Relaxed crystal structures

Hf2Nb2Rh (I4/mmm), relaxed in r2SCAN:
{"group": "I4/mmm", "cell": {"a": 3.312, "c": 16.665}, "sites": [["Hf", "4e", 0, 0, 0.4033], ["Nb", "4e", 0, 0, 0.2049], ["Rh", "2a", 0, 0, 0]]}

Hf2Nb2Rh (I4/mmm), relaxed in PBEsol:
{"group": "I4/mmm", "cell": {"a": 3.283, "c": 16.527}, "sites": [["Hf", "4e", 0, 0, 0.4032], ["Nb", "4e", 0, 0, 0.2046], ["Rh", "2a", 0, 0, 0]]}
